Relaxed crystal structures

Zr2Ga6H (I4/mmm), relaxed in r2SCAN:
{"group": "I4/mmm", "cell": {"a": 4.031, "c": 17.365}, "sites": [["Zr", "4e", 0, 0, 0.121], ["Ga", "4c", 0, 0.5, 0], ["Ga", "4d", 0, 0.5, 0.25], ["Ga", "4e", 0, 0, 0.3777], ["H", "2a", 0, 0, 0]]}

ZrGa3 (I4/mmm), relaxed in PBE:
{"group": "I4/mmm", "cell": {"a": 3.988, "c": 17.591}, "sites": [["Zr", "4e", 0, 0, 0.1182], ["Ga", "4c", 0, 0.5, 0], ["Ga", "4d", 0, 0.5, 0.25], ["Ga", "4e", 0, 0, 0.3762]]}

ZrGa2Ge (I4/mmm), relaxed in r2SCAN:
{"group": "I4/mmm", "cell": {"a": 3.867, "c": 9.278}, "sites": [["Zr", "2a", 0, 0, 0], ["Ge", "2b", 0, 0, 0.5], ["Ga", "4d", 0, 0.5, 0.25]]}

Zr2Ga6H (Amm2), relaxed in r2SCAN:
{"group": "Amm2", "cell": {"a": 5.565, "b": 5.564, "c": 9.06}, "sites": [["Zr", "2a", 0, 0, 0.9919], ["Zr", "2b", 0.5, 0.5, -0.005], ["Ga", "2a", 0, 0, 0.5207], ["Ga", "2b", 0.5, 0.5, 0.5277], ["Ga", "8f", 0.2594, 0.2586, 0.2534], ["H", "2a", 0, 0, 0.2071]]}

Zr2CuGa5 (I4/mmm), relaxed in r2SCAN:
{"group": "I4/mmm", "cell": {"a": 5.721, "c": 7.99}, "sites": [["Zr", "4c", 0, 0.5, 0], ["Cu", "2a", 0, 0, 0], ["Ga", "2b", 0, 0, 0.5], ["Ga", "8f", 0.25, 0.25, 0.25]]}

Zr2InGa5 (I4/mmm), relaxed in r2SCAN:
{"group": "I4/mmm", "cell": {"a": 5.98, "c": 8.073}, "sites": [["Zr", "4c", 0, 0.5, 0], ["In", "2a", 0, 0, 0], ["Ga", "2b", 0, 0, 0.5], ["Ga", "8f", 0.25, 0.25, 0.25]]}

Zr3Ga9H (Cm), relaxed in r2SCAN:
{"group": "Cm", "cell": {"a": 10.008, "b": 5.915, "c": 7.118, "beta": 91.17}, "sites": [["Zr", "2a", 0, 0, 0], ["Zr", "2a", 0.3136, 0, 0.3285], ["Zr", "2a", 0.6523, 0, 0.6675], ["Ga", "2a", 0.1542, 0, 0.6634], ["Ga", "2a", 0.4911, 0, 0.0058], ["Ga", "2a", 0.8183, 0, 0.3351], ["Ga", "4b", 0.0645, 0.2522, 0.34], ["Ga", "4b", 0.2433, 0.281, 0.9995], ["Ga", "4b", 0.4034, 0.2493, 0.6668], ["H", "2a", 0.2034, 0, 0.0749]]}

Zr3Ga9H (P-3m1), relaxed in r2SCAN:
{"group": "P-3m1", "cell": {"a": 5.796, "c": 7.179}, "sites": [["Zr", "1b", 0, 0, 0.5], ["Zr", "2d", "1/3", "2/3", 0.1676], ["Ga", "6i", 0.8337, 0.1663, 0.1659], ["Ga", "3f", 0.5, 0, 0.5], ["H", "1a", 0, 0, 0]]}
